Relaxed structures from a DFT study of a free-standing (100) film of 8 cation layers cut from anatase (I41/amd) TiO2; 2×1 cell, with 4 H2O taken up on each face per 72 Å² cell

They can include metastable forms, forms that only their symmetry keeps from distorting, and reference structures, such as a clean host or a free molecule. Many lattices were held, and may come from another functional. Learned potentials proposed many of the starting structures, and made any amorphous part.

A film (16 H, 72 O and 32 Ti atoms), relaxed in r2SCAN+rVV10:
120
Lattice="7.5494 0 0 0 9.5298 0 0 0 32.3" pbc="T T F"
H 0.028 8.935 6.979
H 3.802 8.935 6.979
H 1.121 1.488 7.333
H 2.645 1.506 7.302
H 4.896 1.488 7.333
H 6.42 1.506 7.302
O 0.003 0.178 7.549
O 3.778 0.178 7.549
O 1.881 2.107 7.478
O 5.655 2.107 7.478
H 1.177 4.738 8.941
H 4.951 4.738 8.941
O 0.003 2.045 9.485
O 3.777 2.045 9.485
O 1.852 4.302 9.473
O 5.627 4.302 9.473
O 0.001 7.614 9.496
O 3.775 7.614 9.496
Ti 0.003 9.42 9.49
Ti 3.777 9.42 9.49
Ti 1.948 2.304 9.64
Ti 5.722 2.304 9.64
O 1.888 0.372 9.652
O 5.663 0.372 9.652
Ti 3.764 7.175 11.31
Ti 7.539 7.175 11.31
O 1.924 2.775 11.444
O 5.699 2.775 11.444
O 3.763 5.147 11.358
O 7.538 5.147 11.358
O 1.877 6.736 11.397
O 5.652 6.736 11.397
O -0.001 9.134 11.442
O 3.774 9.134 11.442
Ti 1.853 4.773 11.483
Ti 5.628 4.773 11.483
O 1.894 0.384 13.336
O 5.668 0.384 13.336
O 0.01 1.965 13.318
O 3.784 1.965 13.318
O 1.872 4.363 13.313
O 5.646 4.363 13.313
O 3.774 7.524 13.303
O 7.548 7.524 13.303
Ti 0.007 9.496 13.296
Ti 3.782 9.496 13.296
Ti 1.897 2.348 13.366
Ti 5.672 2.348 13.366
O 1.896 2.768 15.21
O 5.671 2.768 15.21
Ti 1.886 4.744 15.24
Ti 5.661 4.744 15.24
O 3.773 5.141 15.201
O 7.548 5.141 15.201
O 1.887 6.726 15.211
O 5.662 6.726 15.211
Ti 3.774 7.125 15.15
Ti 7.548 7.125 15.15
O 3.773 9.106 15.205
O 7.548 9.106 15.205
O 1.886 0.376 17.101
O 5.66 0.376 17.101
O 0 1.96 17.089
O 3.775 1.96 17.089
O 1.886 4.341 17.097
O 5.661 4.341 17.097
O 0.009 7.532 17.092
O 3.784 7.532 17.092
Ti 3.774 9.508 17.062
Ti 7.549 9.508 17.062
Ti 1.886 2.359 17.151
Ti 5.661 2.359 17.151
Ti 0.009 7.112 18.935
Ti 3.783 7.112 18.935
O 1.887 2.758 18.998
O 5.662 2.758 18.998
Ti 1.896 4.73 19.006
Ti 5.67 4.73 19.006
O 0.007 5.148 18.965
O 3.781 5.148 18.965
O 1.897 6.729 18.983
O 5.672 6.729 18.984
O 3.759 9.127 18.988
O 7.534 9.127 18.988
Ti 3.743 0.007 20.819
Ti 7.517 0.007 20.819
O 1.877 0.381 20.945
O 5.652 0.381 20.945
O 3.765 1.969 20.904
O 7.54 1.969 20.904
O 1.887 4.368 20.859
O 5.662 4.368 20.859
O 0.038 7.538 20.858
O 3.812 7.538 20.858
Ti 1.877 2.409 20.991
Ti 5.652 2.409 20.991
O 0.002 5.136 22.649
O 3.777 5.136 22.649
Ti 0.062 7.068 22.662
Ti 3.837 7.068 22.662
O 1.889 2.848 22.805
O 5.664 2.848 22.805
Ti 1.891 4.654 22.811
Ti 5.666 4.654 22.811
O 1.891 6.809 22.818
O 5.666 6.809 22.818
O 3.74 9.066 22.829
O 7.514 9.065 22.829
H 3.057 9.497 23.356
H 6.831 9.497 23.356
O 1.892 4.939 24.752
O 5.667 4.939 24.752
O 3.77 6.869 24.824
O 7.545 6.869 24.824
H 0.759 6.268 25
H 3.01 6.25 24.969
H 4.534 6.268 25
H 6.785 6.25 24.969
H 1.915 4.166 25.321
H 5.69 4.166 25.321

A film (16 H, 72 O and 32 Ti atoms), relaxed in r2SCAN+rVV10:
120
Lattice="7.5494 0 0 0 9.5298 0 0 0 32.3" pbc="T T F"
H 1.92 2.969 6.991
H 5.695 2.969 6.991
H 0.763 0.881 7.308
H 3.013 0.893 7.339
H 4.538 0.881 7.308
H 6.787 0.894 7.339
O 0 0.276 7.481
O 3.775 0.276 7.481
O 1.896 2.194 7.558
O 5.67 2.194 7.558
H 3.061 7.161 8.947
H 6.835 7.161 8.947
O 1.895 0.317 9.484
O 5.67 0.317 9.484
Ti 1.896 2.483 9.505
Ti 5.671 2.483 9.505
O 1.893 4.284 9.504
O 5.668 4.284 9.504
O 3.744 7.592 9.473
O 7.519 7.592 9.473
Ti 0.071 0.066 9.632
Ti 3.846 0.066 9.632
O 0.007 1.993 9.66
O 3.781 1.993 9.66
Ti 1.882 4.713 11.325
Ti 5.657 4.713 11.325
O 1.893 2.761 11.449
O 5.668 2.761 11.449
O 3.771 5.158 11.404
O 7.545 5.158 11.404
O 1.882 6.749 11.357
O 5.657 6.749 11.357
O 0.041 9.119 11.443
O 3.816 9.119 11.443
Ti 3.746 7.115 11.477
Ti 7.521 7.115 11.477
Ti 0.014 0.023 13.342
Ti 3.789 0.023 13.342
O 1.902 0.398 13.32
O 5.677 0.398 13.32
O 0.012 1.978 13.336
O 3.787 1.978 13.336
Ti 1.901 2.406 13.322
Ti 5.675 2.406 13.322
O 1.89 4.369 13.307
O 5.665 4.369 13.307
O 3.766 7.529 13.314
O 7.541 7.529 13.314
O 1.895 2.789 15.211
O 5.67 2.789 15.211
Ti 1.891 4.748 15.172
Ti 5.666 4.748 15.172
O 0.004 5.167 15.206
O 3.779 5.167 15.206
O 1.891 6.751 15.209
O 5.666 6.751 15.209
Ti 0.004 7.13 15.221
Ti 3.779 7.13 15.221
O 0.011 9.127 15.205
O 3.786 9.127 15.205
Ti 0.004 0.031 17.08
Ti 3.779 0.031 17.08
O 1.891 0.409 17.094
O 5.666 0.409 17.094
O 0.005 1.994 17.094
O 3.779 1.994 17.094
Ti 1.892 2.413 17.129
Ti 5.666 2.413 17.129
O 1.894 4.373 17.091
O 5.669 4.373 17.091
O 0.011 7.564 17.096
O 3.786 7.564 17.096
O 1.89 2.791 18.993
O 5.665 2.791 18.993
Ti 1.9 4.756 18.98
Ti 5.675 4.756 18.98
O 0.011 5.183 18.967
O 3.786 5.183 18.967
O 1.902 6.763 18.98
O 5.676 6.763 18.98
Ti 0.014 7.139 18.959
Ti 3.789 7.14 18.959
O 3.765 9.16 18.989
O 7.54 9.16 18.989
Ti 3.745 0.04 20.828
Ti 7.519 0.04 20.828
O 1.882 0.405 20.947
O 5.656 0.405 20.947
O 3.77 1.996 20.894
O 7.545 1.996 20.894
O 1.892 4.394 20.852
O 5.667 4.394 20.852
O 0.041 7.566 20.859
O 3.815 7.566 20.859
Ti 1.882 2.441 20.973
Ti 5.656 2.441 20.973
O 0.006 5.158 22.641
O 3.781 5.158 22.641
Ti 0.071 7.085 22.669
Ti 3.846 7.085 22.669
O 1.893 2.867 22.794
O 5.668 2.867 22.794
Ti 1.895 4.668 22.796
Ti 5.67 4.668 22.796
O 1.894 6.833 22.817
O 5.669 6.833 22.817
O 3.745 9.088 22.831
O 7.519 9.088 22.831
H 3.063 9.519 23.36
H 6.838 9.519 23.36
O 1.896 4.954 24.743
O 5.67 4.954 24.743
O 0 6.872 24.821
O 3.775 6.872 24.821
H 0.763 6.267 24.993
H 3.013 6.254 24.962
H 4.538 6.267 24.993
H 6.788 6.254 24.962
H 1.919 4.178 25.309
H 5.694 4.178 25.309

A film (16 H, 72 O and 32 Ti atoms), relaxed in r2SCAN+rVV10:
120
Lattice="7.5494 0 0 0 9.5298 0 0 0 32.3" pbc="T T F"
H 0.032 8.956 6.995
H 3.81 8.951 6.991
H 1.125 1.501 7.343
H 2.649 1.526 7.306
H 4.903 1.504 7.338
H 6.429 1.515 7.311
O 1.884 2.124 7.484
O 5.665 2.12 7.483
O 0.009 0.2 7.563
O 3.785 0.197 7.558
H 1.18 4.76 8.947
H 4.952 4.761 8.951
O 0.008 2.07 9.491
O 3.784 2.069 9.486
O 1.856 4.325 9.479
O 5.63 4.325 9.48
O 0.005 7.638 9.505
O 3.78 7.637 9.502
Ti 0.009 9.441 9.509
Ti 3.783 9.443 9.5
Ti 1.955 2.327 9.643
Ti 5.73 2.326 9.637
O 1.895 0.396 9.663
O 5.668 0.396 9.664
Ti 3.767 7.196 11.314
Ti 7.544 7.201 11.321
O 1.932 2.796 11.447
O 5.705 2.796 11.447
O 3.768 5.169 11.362
O 7.542 5.167 11.364
O 1.882 6.758 11.403
O 5.656 6.758 11.403
Ti 1.856 4.796 11.489
Ti 5.633 4.801 11.49
O 0.007 9.153 11.455
O 3.781 9.154 11.451
O 1.902 0.402 13.347
O 5.676 0.402 13.345
O 0.017 1.982 13.32
O 3.793 1.982 13.319
Ti 5.681 2.363 13.346
O 1.875 4.381 13.318
O 5.648 4.381 13.32
O 0.002 7.54 13.309
O 3.776 7.54 13.307
Ti 0.016 9.508 13.327
Ti 3.789 9.512 13.306
Ti 1.905 2.366 13.367
O 1.906 2.781 15.211
O 5.683 2.78 15.208
Ti 1.885 4.758 15.244
Ti 5.667 4.773 15.244
O 0.001 5.153 15.209
O 3.776 5.155 15.208
O 1.89 6.74 15.213
O 5.665 6.738 15.212
Ti 3.773 7.138 15.152
Ti 0.005 7.152 15.162
O 0.011 9.112 15.22
O 3.784 9.115 15.213
O 1.898 0.38 17.108
O 5.671 0.379 17.107
O 0.01 1.961 17.092
O 3.788 1.964 17.088
Ti 1.896 2.362 17.148
Ti 5.678 2.353 17.087
O 1.885 4.346 17.098
O 5.66 4.341 17.105
O 0.003 7.523 17.096
O 3.786 7.533 17.097
Ti 0.012 9.497 17.129
Ti 3.781 9.511 17.075
Ti 3.775 7.114 18.937
O 5.686 2.741 18.985
O 1.897 2.759 18.995
Ti 1.886 4.732 19.003
Ti 5.673 4.755 19.003
O 0.002 5.138 18.983
O 3.78 5.151 18.963
O 1.895 6.731 18.993
O 5.669 6.72 18.991
Ti 0.012 7.14 18.956
O 0.014 9.098 19.001
O 3.768 9.122 18.991
Ti 3.761 0.011 20.826
Ti 5.686 2.359 20.833
O 1.899 0.388 20.927
O 5.666 0.382 20.895
O 0.006 1.969 20.928
O 3.785 1.971 20.914
O 5.625 4.316 20.871
O 1.9 4.367 20.852
O 0.006 7.497 20.875
O 3.815 7.54 20.87
Ti 1.892 2.409 20.988
Ti 0.006 9.494 20.965
O 0.017 5.115 22.64
O 3.772 5.164 22.622
Ti 3.736 7.073 22.668
Ti 0.023 7.255 22.733
O 5.717 2.802 22.83
O 1.891 2.855 22.801
Ti 1.884 4.668 22.79
Ti 5.738 4.825 22.759
O 1.891 6.836 22.849
O 5.68 6.775 22.836
O 0.003 9.058 22.782
O 3.762 9.076 22.82
H 3.175 0.047 23.397
H 6.32 2.272 23.363
O 1.908 4.937 24.746
O 5.654 4.867 24.706
O 3.788 6.86 24.83
O 0.025 6.821 24.858
H 0.777 6.18 24.973
H 3.031 6.244 24.996
H 6.805 6.239 25.034
H 4.552 6.251 24.964
H 5.419 4.075 25.196
H 1.864 4.16 25.309
